Relaxed structures from a DFT study of Pt on Ir's site at the 1/2⟨110⟩ edge dislocation in Ir (Fm-3m)

They can include metastable forms and reference structures, such as a clean host or a free molecule. Learned potentials proposed many of the starting structures, and made any amorphous part.

The defect in the dipole's cell (Ir743Pt), relaxed in PBEsol with the first 502 atoms held:
744
Lattice="42.242 0 0 0.0701 26.5451 2.3458 0 0 9.383" pbc="T T T"
Ir 19.674 1.133 0.743
Ir 2.668 1.22 0.73
Ir 16.853 1.278 0.72
Ir 5.489 1.352 0.706
Ir 8.315 1.439 0.677
Ir 11.181 1.449 0.669
Ir 14.026 1.4 0.69
Ir 28.224 7.383 0.734
Ir 30.926 7.353 0.733
Ir 33.63 7.372 0.733
Ir 36.332 7.435 0.734
Ir 25.526 7.457 0.736
Ir 39.026 7.532 0.736
Ir 22.84 7.565 0.741
Ir 41.702 7.654 0.747
Ir 25.286 0.861 0.784
Ir 22.484 0.992 0.763
Ir 20.177 7.7 0.76
Ir 2.107 7.796 0.775
Ir 17.555 7.863 0.803
Ir 4.707 7.96 0.83
Ir 7.276 8.044 0.896
Ir 9.841 8.022 0.949
Ir 12.414 8.031 0.931
Ir 14.977 8.009 0.867
Ir 6.8 3.602 1.431
Ir 9.733 3.622 1.377
Ir 12.665 3.618 1.392
Ir 26.747 3.003 1.547
Ir 23.969 3.109 1.533
Ir 21.181 3.238 1.515
Ir 1.162 3.329 1.503
Ir 18.383 3.382 1.49
Ir 3.962 3.468 1.474
Ir 15.565 3.534 1.456
Ir 26.924 9.634 1.507
Ir 29.598 9.582 1.502
Ir 32.273 9.576 1.502
Ir 34.949 9.616 1.505
Ir 24.257 9.728 1.515
Ir 37.622 9.698 1.511
Ir 40.283 9.813 1.522
Ir 0.686 9.95 1.541
Ir 21.604 9.854 1.529
Ir 24.436 16.409 1.514
Ir 21.813 16.566 1.547
Ir 18.97 10.005 1.554
Ir 3.313 10.1 1.57
Ir 5.931 10.223 1.606
Ir 13.737 10.248 1.623
Ir 16.351 10.158 1.589
Ir 8.541 10.271 1.633
Ir 11.137 10.272 1.638
Ir 19.172 16.71 1.567
Ir 16.514 16.827 1.579
Ir 5.818 16.881 1.584
Ir 8.494 16.936 1.588
Ir 11.169 16.945 1.59
Ir 13.844 16.908 1.586
Ir 8.284 5.759 2.011
Ir 11.192 5.761 1.983
Ir 14.15 5.728 2.069
Ir 17.116 5.632 2.23
Ir 5.264 5.703 2.182
Ir 30.916 5.138 2.314
Ir 25.435 5.249 2.306
Ir 28.178 5.171 2.312
Ir 33.652 5.159 2.313
Ir 36.393 5.227 2.308
Ir 39.138 5.327 2.3
Ir 22.684 5.359 2.296
Ir 41.892 5.447 2.288
Ir 19.923 5.49 2.277
Ir 2.424 5.579 2.26
Ir 28.289 11.823 2.272
Ir 25.635 11.898 2.285
Ir 22.99 12.017 2.301
Ir 20.355 12.164 2.323
Ir 1.937 12.261 2.339
Ir 23.235 18.714 2.306
Ir 20.597 18.867 2.339
Ir 21.048 25.434 2.341
Ir 4.221 25.648 2.309
Ir 18.241 25.573 2.321
Ir 7.017 25.749 2.291
Ir 15.44 25.696 2.301
Ir 9.823 25.798 2.282
Ir 12.638 25.779 2.285
Ir 17.726 12.317 2.352
Ir 4.569 12.395 2.368
Ir 15.094 12.433 2.383
Ir 7.204 12.476 2.398
Ir 9.835 12.503 2.415
Ir 12.462 12.49 2.409
Ir 17.926 18.993 2.353
Ir 4.428 19.056 2.357
Ir 7.128 19.131 2.358
Ir 15.235 19.091 2.356
Ir 9.832 19.166 2.358
Ir 12.534 19.152 2.358
Ir 23.864 25.29 2.364
Ir 6.901 1.404 3.036
Ir 12.611 1.437 3.022
Ir 9.741 1.451 3.015
Ir 26.686 0.806 3.139
Ir 23.885 0.924 3.119
Ir 21.08 1.062 3.099
Ir 18.266 1.205 3.077
Ir 4.078 1.289 3.065
Ir 15.44 1.345 3.052
Ir 26.874 7.415 3.08
Ir 29.575 7.362 3.079
Ir 32.278 7.357 3.079
Ir 34.981 7.399 3.079
Ir 24.181 7.507 3.083
Ir 37.68 7.48 3.08
Ir 21.505 7.63 3.094
Ir 40.367 7.59 3.086
Ir 0.788 7.722 3.104
Ir 18.86 7.777 3.123
Ir 3.413 7.877 3.145
Ir 24.372 14.179 3.08
Ir 21.742 14.33 3.109
Ir 19.109 14.479 3.132
Ir 3.196 14.561 3.144
Ir 16.465 14.604 3.149
Ir 19.435 21.139 3.143
Ir 5.723 21.307 3.128
Ir 13.938 21.339 3.125
Ir 16.682 21.254 3.132
Ir 8.463 21.368 3.123
Ir 11.2 21.38 3.123
Ir 16.264 7.949 3.179
Ir 5.994 8.019 3.209
Ir 13.695 8.034 3.247
Ir 5.849 14.661 3.157
Ir 8.505 14.715 3.168
Ir 11.159 14.723 3.171
Ir 13.813 14.687 3.163
Ir 22.2 21.005 3.166
Ir 8.557 8.041 3.273
Ir 11.129 8.018 3.297
Ir 8.262 3.624 3.741
Ir 11.193 3.619 3.722
Ir 19.783 3.308 3.849
Ir 2.56 3.398 3.836
Ir 5.374 3.54 3.803
Ir 16.979 3.456 3.82
Ir 14.134 3.597 3.773
Ir 28.261 9.602 3.85
Ir 30.936 9.573 3.847
Ir 33.611 9.59 3.849
Ir 28.134 2.964 3.897
Ir 25.36 3.052 3.886
Ir 22.576 3.172 3.871
Ir 42.009 3.262 3.859
Ir 25.59 9.676 3.856
Ir 36.286 9.652 3.853
Ir 22.928 9.787 3.867
Ir 38.954 9.752 3.861
Ir 20.285 9.927 3.886
Ir 41.608 9.879 3.876
Ir 2.001 10.024 3.9
Ir 17.659 10.085 3.916
Ir 4.623 10.17 3.934
Ir 23.126 16.487 3.878
Ir 20.495 16.641 3.904
Ir 4.482 16.838 3.927
Ir 17.845 16.773 3.92
Ir 7.156 16.914 3.933
Ir 9.832 16.946 3.935
Ir 12.507 16.933 3.934
Ir 15.18 16.873 3.929
Ir 20.944 23.258 3.926
Ir 18.154 23.39 3.906
Ir 4.286 23.459 3.897
Ir 7.058 23.548 3.886
Ir 15.374 23.501 3.892
Ir 9.83 23.593 3.882
Ir 12.601 23.575 3.884
Ir 15.043 10.213 3.953
Ir 7.238 10.257 3.968
Ir 9.84 10.274 3.984
Ir 12.435 10.265 3.979
Ir 23.743 23.113 3.952
Ir 9.744 5.763 4.33
Ir 6.777 5.737 4.43
Ir 12.648 5.752 4.35
Ir 15.676 5.691 4.517
Ir 24.061 5.301 4.647
Ir 37.765 5.274 4.65
Ir 21.305 5.423 4.634
Ir 40.514 5.385 4.641
Ir 1.031 5.513 4.623
Ir 3.833 5.646 4.58
Ir 18.526 5.561 4.604
Ir 26.962 11.855 4.624
Ir 24.311 11.953 4.638
Ir 24.535 18.626 4.624
Ir 5.619 25.703 4.646
Ir 14.04 25.745 4.637
Ir 8.418 25.781 4.63
Ir 11.232 25.798 4.628
Ir 29.547 5.148 4.66
Ir 32.284 5.142 4.66
Ir 26.807 5.205 4.655
Ir 35.022 5.188 4.657
Ir 21.671 12.089 4.657
Ir 0.62 12.187 4.672
Ir 19.04 12.241 4.683
Ir 3.253 12.332 4.699
Ir 5.886 12.443 4.729
Ir 16.41 12.382 4.713
Ir 13.778 12.468 4.744
Ir 21.922 18.794 4.672
Ir 19.265 18.933 4.693
Ir 16.582 19.046 4.701
Ir 5.777 19.098 4.703
Ir 13.885 19.127 4.703
Ir 8.48 19.154 4.704
Ir 11.183 19.165 4.704
Ir 25.277 25.217 4.721
Ir 22.454 25.363 4.698
Ir 19.644 25.504 4.677
Ir 16.84 25.638 4.656
Ir 8.52 12.495 4.755
Ir 11.148 12.501 4.761
Ir 19.675 1.132 5.434
Ir 2.668 1.22 5.422
Ir 16.853 1.279 5.411
Ir 5.489 1.353 5.398
Ir 8.315 1.439 5.369
Ir 11.181 1.449 5.36
Ir 14.027 1.4 5.381
Ir 28.224 7.383 5.425
Ir 30.926 7.353 5.424
Ir 33.63 7.372 5.425
Ir 36.332 7.435 5.425
Ir 25.526 7.457 5.427
Ir 39.026 7.532 5.428
Ir 22.84 7.565 5.433
Ir 41.702 7.653 5.439
Ir 25.687 14.118 5.41
Ir 23.057 14.252 5.441
Ir 25.286 0.861 5.475
Ir 22.484 0.992 5.455
Ir 20.177 7.7 5.451
Ir 2.107 7.796 5.467
Ir 17.555 7.863 5.494
Ir 4.706 7.96 5.521
Ir 20.427 14.406 5.467
Ir 17.789 14.546 5.487
Ir 4.521 14.617 5.497
Ir 7.177 14.694 5.509
Ir 9.832 14.725 5.517
Ir 12.485 14.711 5.514
Ir 15.139 14.652 5.502
Ir 23.603 20.935 5.532
Ir 20.814 21.075 5.497
Ir 18.057 21.2 5.483
Ir 4.352 21.263 5.477
Ir 7.094 21.343 5.471
Ir 15.309 21.3 5.474
Ir 9.832 21.38 5.468
Ir 12.568 21.366 5.469
Ir 7.276 8.044 5.588
Ir 9.841 8.022 5.641
Ir 12.414 8.031 5.622
Ir 14.977 8.009 5.559
Ir 15.564 3.534 6.148
Ir 6.8 3.602 6.122
Ir 9.733 3.622 6.068
Ir 12.665 3.618 6.084
Ir 26.747 3.003 6.238
Ir 23.969 3.109 6.225
Ir 21.181 3.238 6.207
Ir 1.162 3.329 6.194
Ir 18.384 3.381 6.181
Ir 3.962 3.468 6.166
Ir 26.924 9.634 6.198
Ir 29.598 9.582 6.194
Ir 32.273 9.576 6.193
Ir 34.949 9.616 6.197
Ir 24.257 9.728 6.206
Ir 37.622 9.698 6.203
Ir 40.283 9.813 6.213
Ir 0.686 9.95 6.232
Ir 21.604 9.854 6.221
Ir 18.97 10.005 6.245
Ir 24.436 16.409 6.206
Ir 21.813 16.566 6.238
Ir 16.763 23.449 6.244
Ir 5.673 23.508 6.236
Ir 13.988 23.544 6.232
Ir 8.444 23.577 6.229
Ir 11.215 23.592 6.228
Ir 3.313 10.1 6.262
Ir 5.931 10.223 6.298
Ir 13.737 10.248 6.314
Ir 16.351 10.158 6.28
Ir 8.541 10.271 6.324
Ir 11.137 10.272 6.33
Ir 19.172 16.71 6.259
Ir 16.514 16.827 6.271
Ir 5.818 16.881 6.276
Ir 8.494 16.936 6.28
Ir 11.169 16.945 6.281
Ir 13.844 16.908 6.277
Ir 22.343 23.187 6.283
Ir 19.548 23.326 6.261
Ir 8.284 5.759 6.702
Ir 11.192 5.761 6.675
Ir 14.15 5.728 6.76
Ir 17.116 5.632 6.922
Ir 5.264 5.703 6.873
Ir 30.916 5.138 7.006
Ir 25.435 5.249 6.998
Ir 28.178 5.17 7.004
Ir 33.652 5.159 7.005
Ir 36.393 5.227 7
Ir 39.138 5.327 6.992
Ir 22.684 5.359 6.987
Ir 41.892 5.447 6.98
Ir 19.923 5.49 6.968
Ir 2.424 5.579 6.952
Ir 28.289 11.823 6.963
Ir 25.635 11.898 6.976
Ir 22.99 12.017 6.993
Ir 20.355 12.164 7.015
Ir 1.936 12.261 7.031
Ir 17.726 12.317 7.043
Ir 23.235 18.714 6.997
Ir 20.597 18.867 7.031
Ir 17.926 18.993 7.044
Ir 4.428 19.056 7.048
Ir 7.128 19.131 7.049
Ir 15.235 19.091 7.048
Ir 9.832 19.166 7.05
Ir 12.534 19.152 7.049
Ir 21.048 25.434 7.033
Ir 4.221 25.648 7.001
Ir 18.241 25.573 7.013
Ir 7.017 25.749 6.983
Ir 15.441 25.696 6.992
Ir 9.823 25.798 6.973
Ir 12.638 25.779 6.977
Ir 4.569 12.395 7.059
Ir 15.094 12.433 7.075
Ir 7.204 12.476 7.089
Ir 9.835 12.503 7.106
Ir 12.462 12.49 7.101
Ir 23.864 25.29 7.055
Ir 15.44 1.345 7.743
Ir 6.901 1.405 7.728
Ir 12.611 1.437 7.714
Ir 9.741 1.451 7.706
Ir 26.686 0.806 7.831
Ir 23.885 0.924 7.811
Ir 21.08 1.062 7.791
Ir 18.266 1.205 7.769
Ir 4.078 1.289 7.756
Ir 26.874 7.415 7.772
Ir 29.575 7.362 7.77
Ir 32.278 7.357 7.77
Ir 34.981 7.399 7.771
Ir 24.181 7.507 7.775
Ir 37.68 7.48 7.772
Ir 21.505 7.63 7.786
Ir 40.367 7.59 7.777
Ir 0.788 7.722 7.796
Ir 18.86 7.777 7.815
Ir 3.413 7.877 7.837
Ir 24.372 14.179 7.771
Ir 21.742 14.33 7.801
Ir 19.109 14.479 7.824
Ir 3.196 14.561 7.835
Ir 16.465 14.604 7.841
Ir 5.849 14.661 7.849
Ir 19.435 21.139 7.835
Ir 5.723 21.307 7.819
Ir 13.938 21.339 7.817
Ir 16.682 21.254 7.824
Ir 8.463 21.368 7.815
Ir 11.2 21.38 7.814
Ir 16.264 7.949 7.87
Ir 5.994 8.019 7.9
Ir 13.695 8.034 7.938
Ir 8.505 14.715 7.86
Ir 11.159 14.723 7.863
Ir 13.813 14.687 7.855
Ir 22.2 21.005 7.857
Ir 8.558 8.041 7.964
Ir 11.129 8.018 7.988
Ir 8.262 3.625 8.433
Ir 11.194 3.619 8.413
Ir 19.783 3.308 8.541
Ir 2.56 3.398 8.527
Ir 5.374 3.54 8.494
Ir 16.979 3.456 8.511
Ir 14.134 3.597 8.465
Ir 28.261 9.602 8.542
Ir 30.935 9.573 8.539
Ir 33.611 9.59 8.54
Ir 25.59 9.676 8.547
Ir 36.286 9.652 8.545
Ir 28.134 2.964 8.589
Ir 25.359 3.052 8.578
Ir 22.576 3.172 8.562
Ir 42.009 3.262 8.551
Ir 22.928 9.787 8.558
Ir 38.954 9.752 8.553
Ir 20.285 9.927 8.577
Ir 41.608 9.879 8.567
Ir 2.001 10.024 8.591
Ir 17.659 10.085 8.608
Ir 4.623 10.17 8.625
Ir 15.043 10.213 8.644
Ir 23.126 16.487 8.569
Ir 20.495 16.641 8.596
Ir 4.482 16.838 8.619
Ir 17.845 16.773 8.612
Ir 7.156 16.914 8.624
Ir 9.832 16.946 8.627
Ir 12.507 16.933 8.625
Ir 15.18 16.873 8.62
Ir 23.743 23.113 8.644
Ir 20.944 23.258 8.617
Ir 18.154 23.39 8.598
Ir 4.286 23.459 8.588
Ir 7.058 23.548 8.577
Ir 15.374 23.501 8.583
Ir 9.83 23.593 8.574
Ir 12.601 23.575 8.575
Ir 7.238 10.257 8.659
Ir 9.84 10.274 8.675
Ir 12.435 10.265 8.671
Ir 9.744 5.764 9.022
Ir 12.648 5.752 9.041
Ir 6.776 5.737 9.122
Ir 15.676 5.691 9.209
Ir 26.807 5.205 9.347
Ir 35.022 5.188 9.348
Ir 24.061 5.301 9.339
Ir 37.765 5.274 9.342
Ir 21.305 5.423 9.326
Ir 40.515 5.385 9.332
Ir 1.031 5.513 9.315
Ir 3.833 5.646 9.271
Ir 18.526 5.561 9.295
Ir 26.962 11.855 9.315
Ir 24.311 11.953 9.33
Ir 21.671 12.089 9.349
Ir 24.535 18.626 9.316
Ir 16.84 25.638 9.348
Ir 5.619 25.703 9.337
Ir 14.04 25.745 9.329
Ir 8.418 25.781 9.322
Ir 11.232 25.798 9.319
Ir 29.547 5.148 9.351
Ir 32.284 5.142 9.352
Ir 0.62 12.187 9.363
Ir 19.04 12.241 9.374
Ir 3.253 12.332 9.39
Ir 5.886 12.443 9.421
Ir 16.41 12.382 9.404
Ir 8.52 12.495 9.446
Ir 13.777 12.468 9.436
Ir 21.922 18.794 9.363
Ir 19.265 18.933 9.385
Ir 16.582 19.046 9.392
Ir 5.777 19.098 9.395
Ir 13.885 19.127 9.395
Ir 8.48 19.154 9.395
Ir 11.183 19.165 9.395
Ir 25.277 25.217 9.413
Ir 22.454 25.363 9.389
Ir 19.644 25.504 9.369
Ir 11.148 12.501 9.452
Ir 25.687 14.118 10.101
Ir 23.057 14.252 10.132
Ir 20.427 14.406 10.159
Ir 17.789 14.546 10.179
Ir 4.521 14.617 10.188
Ir 7.177 14.694 10.201
Ir 9.832 14.725 10.209
Ir 12.485 14.711 10.206
Ir 15.139 14.652 10.194
Ir 23.603 20.935 10.224
Ir 20.814 21.075 10.189
Ir 18.057 21.2 10.175
Ir 4.352 21.263 10.168
Ir 7.094 21.343 10.162
Ir 15.309 21.3 10.166
Ir 9.832 21.38 10.16
Ir 12.568 21.366 10.161
Ir 16.763 23.449 10.936
Ir 5.673 23.508 10.928
Ir 13.988 23.544 10.924
Ir 8.444 23.577 10.92
Ir 11.215 23.592 10.92
Ir 22.343 23.187 10.975
Ir 19.548 23.326 10.952
Ir 30.9 0.718 0.808
Ir 33.709 0.743 0.804
Ir 28.084 0.766 0.803
Ir 36.505 0.83 0.787
Ir 39.301 0.953 0.767
Ir 42.103 1.087 0.75
Ir 35.062 2.982 1.548
Ir 37.834 3.078 1.537
Ir 40.616 3.199 1.523
Ir 32.253 16.246 1.454
Ir 27.051 16.292 1.478
Ir 29.658 16.252 1.455
Ir 34.857 16.273 1.473
Ir 37.475 16.369 1.509
Ir 40.097 16.521 1.542
Ir 29.52 2.939 1.554
Ir 32.292 2.929 1.554
Ir 0.493 16.664 1.564
Ir 3.149 16.787 1.577
Ir 30.958 18.498 2.139
Ir 25.824 18.547 2.247
Ir 28.39 18.481 2.181
Ir 33.529 18.486 2.169
Ir 30.943 11.795 2.265
Ir 33.597 11.81 2.27
Ir 36.253 11.872 2.282
Ir 38.904 11.98 2.296
Ir 41.545 12.114 2.315
Ir 36.096 18.501 2.252
Ir 38.678 18.677 2.302
Ir 41.314 18.821 2.339
Ir 40.868 25.393 2.346
Ir 1.424 25.524 2.328
Ir 1.74 18.95 2.353
Ir 29.513 25.086 2.42
Ir 32.392 25.068 2.421
Ir 35.226 25.116 2.389
Ir 26.688 25.157 2.391
Ir 38.051 25.251 2.366
Ir 29.635 14.025 3.025
Ir 32.262 14.018 3.023
Ir 27.004 14.073 3.048
Ir 34.895 14.053 3.043
Ir 35.108 0.778 3.143
Ir 37.902 0.889 3.123
Ir 40.702 1.02 3.104
Ir 1.264 1.153 3.086
Ir 37.529 14.144 3.075
Ir 40.162 14.284 3.102
Ir 0.554 14.429 3.125
Ir 0.232 21.095 3.144
Ir 2.981 21.212 3.134
Ir 29.488 0.736 3.153
Ir 32.305 0.723 3.154
Ir 36.927 20.823 3.229
Ir 25.017 20.865 3.222
Ir 39.714 20.965 3.17
Ir 28.009 20.783 3.392
Ir 33.811 20.758 3.442
Ir 30.928 20.755 3.46
Ir 30.956 16.246 3.798
Ir 25.744 16.341 3.841
Ir 28.356 16.263 3.81
Ir 33.553 16.252 3.807
Ir 36.165 16.313 3.836
Ir 30.907 2.925 3.899
Ir 33.678 2.949 3.899
Ir 36.447 3.026 3.889
Ir 39.224 3.136 3.876
Ir 38.784 16.445 3.873
Ir 41.414 16.594 3.901
Ir 1.819 16.728 3.917
Ir 40.967 23.216 3.928
Ir 1.509 23.344 3.91
Ir 35.337 22.91 3.979
Ir 26.567 22.964 3.989
Ir 38.17 23.077 3.956
Ir 29.477 22.907 4.053
Ir 32.384 22.902 4.062
Ir 29.673 18.49 4.498
Ir 32.246 18.494 4.494
Ir 29.616 11.803 4.613
Ir 32.27 11.797 4.612
Ir 34.925 11.835 4.621
Ir 37.58 11.921 4.635
Ir 27.109 18.498 4.559
Ir 34.81 18.482 4.551
Ir 37.382 18.584 4.621
Ir 40.225 12.044 4.651
Ir 39.993 18.749 4.67
Ir 0.403 18.888 4.693
Ir 3.082 19.006 4.701
Ir 36.635 25.18 4.72
Ir 39.462 25.324 4.702
Ir 42.267 25.459 4.683
Ir 2.823 25.588 4.664
Ir 28.099 25.109 4.753
Ir 30.948 25.076 4.773
Ir 33.817 25.081 4.754
Ir 42.103 1.086 5.441
Ir 28.32 14.042 5.38
Ir 30.949 14.016 5.368
Ir 33.578 14.03 5.376
Ir 36.212 14.093 5.403
Ir 38.846 14.211 5.435
Ir 30.897 0.72 5.501
Ir 33.708 0.744 5.495
Ir 28.084 0.765 5.494
Ir 36.505 0.831 5.478
Ir 39.302 0.954 5.459
Ir 41.479 14.356 5.46
Ir 1.874 14.497 5.48
Ir 38.311 20.897 5.527
Ir 41.099 21.03 5.497
Ir 1.605 21.155 5.485
Ir 26.491 20.816 5.645
Ir 35.396 20.787 5.669
Ir 29.479 20.762 5.786
Ir 32.372 20.759 5.797
Ir 32.252 16.245 6.145
Ir 29.657 16.25 6.146
Ir 29.521 2.938 6.245
Ir 32.293 2.929 6.246
Ir 35.062 2.982 6.241
Ir 37.835 3.078 6.229
Ir 40.615 3.198 6.214
Ir 27.051 16.292 6.169
Ir 34.857 16.271 6.164
Ir 37.473 16.371 6.202
Ir 40.097 16.521 6.234
Ir 2.898 23.403 6.248
Ir 0.493 16.664 6.256
Ir 3.149 16.787 6.269
Ir 25.15 23.037 6.315
Ir 36.758 22.999 6.312
Ir 39.572 23.148 6.286
Ir 0.118 23.282 6.264
Ir 28.009 22.918 6.368
Ir 30.928 22.905 6.408
Ir 33.882 22.888 6.376
Ir 30.958 18.497 6.83
Ir 25.824 18.547 6.938
Ir 28.39 18.481 6.872
Ir 33.53 18.477 6.864
Ir 36.094 18.516 6.935
Ir 30.942 11.793 6.957
Ir 33.597 11.811 6.962
Ir 36.253 11.872 6.974
Ir 38.904 11.979 6.987
Ir 41.544 12.114 7.006
Ir 38.679 18.675 6.994
Ir 41.314 18.822 7.029
Ir 1.74 18.95 7.044
Ir 40.865 25.391 7.037
Ir 1.425 25.524 7.019
Ir 29.518 25.083 7.111
Ir 32.391 25.067 7.111
Ir 35.227 25.12 7.085
Ir 26.687 25.157 7.083
Ir 38.053 25.252 7.056
Ir 29.636 14.024 7.717
Ir 32.263 14.02 7.715
Ir 27.004 14.073 7.74
Ir 34.895 14.052 7.734
Ir 29.488 0.736 7.845
Ir 32.305 0.724 7.845
Ir 35.107 0.779 7.833
Ir 37.903 0.89 7.814
Ir 40.702 1.02 7.796
Ir 1.264 1.154 7.778
Ir 37.529 14.143 7.766
Ir 40.161 14.285 7.794
Ir 0.554 14.429 7.816
Ir 0.233 21.095 7.835
Ir 2.982 21.212 7.826
Ir 36.944 20.82 7.89
Ir 25.018 20.866 7.915
Ir 39.718 20.965 7.852
Ir 28.007 20.782 8.082
Ir 30.931 20.758 8.139
Ir 33.813 20.763 8.11
Ir 30.955 16.247 8.489
Ir 25.744 16.341 8.533
Ir 28.356 16.264 8.501
Ir 33.553 16.252 8.498
Ir 36.166 16.308 8.527
Ir 30.907 2.925 8.592
Ir 33.677 2.949 8.59
Ir 36.448 3.025 8.581
Ir 39.224 3.136 8.568
Ir 38.783 16.448 8.564
Ir 41.414 16.594 8.592
Ir 1.819 16.728 8.609
Ir 38.164 23.075 8.648
Ir 40.968 23.216 8.619
Ir 1.51 23.344 8.601
Ir 29.475 22.906 8.744
Ir 35.336 22.934 8.668
Ir 26.568 22.964 8.681
Ir 32.394 22.898 8.753
Ir 27.109 18.498 9.25
Ir 29.672 18.491 9.189
Ir 32.247 18.501 9.181
Ir 34.806 18.461 9.24
Ir 29.616 11.803 9.305
Ir 32.269 11.797 9.303
Ir 34.925 11.835 9.313
Ir 37.58 11.921 9.326
Ir 40.225 12.044 9.342
Ir 37.379 18.59 9.313
Ir 39.992 18.751 9.361
Ir 0.403 18.887 9.384
Ir 3.082 19.006 9.393
Ir 28.1 25.11 9.444
Ir 33.816 25.08 9.446
Ir 36.639 25.181 9.413
Ir 39.463 25.324 9.393
Ir 42.267 25.459 9.374
Ir 2.823 25.587 9.356
Ir 30.949 25.075 9.461
Ir 28.32 14.042 10.072
Ir 30.949 14.018 10.059
Ir 33.577 14.029 10.068
Ir 36.212 14.09 10.096
Ir 38.846 14.211 10.126
Ir 41.479 14.356 10.152
Ir 1.874 14.498 10.172
Ir 38.358 20.889 10.213
Ir 41.102 21.03 10.189
Ir 1.605 21.155 10.176
Ir 26.498 20.817 10.339
Pt 35.423 20.788 10.34
Ir 29.48 20.765 10.478
Ir 32.326 20.755 10.491
Ir 2.899 23.403 10.94
Ir 25.15 23.037 11.006
Ir 36.778 23.01 11.013
Ir 39.572 23.148 10.977
Ir 0.118 23.282 10.956
Ir 28.011 22.92 11.061
Ir 30.926 22.91 11.1
Ir 33.832 22.9 11.081
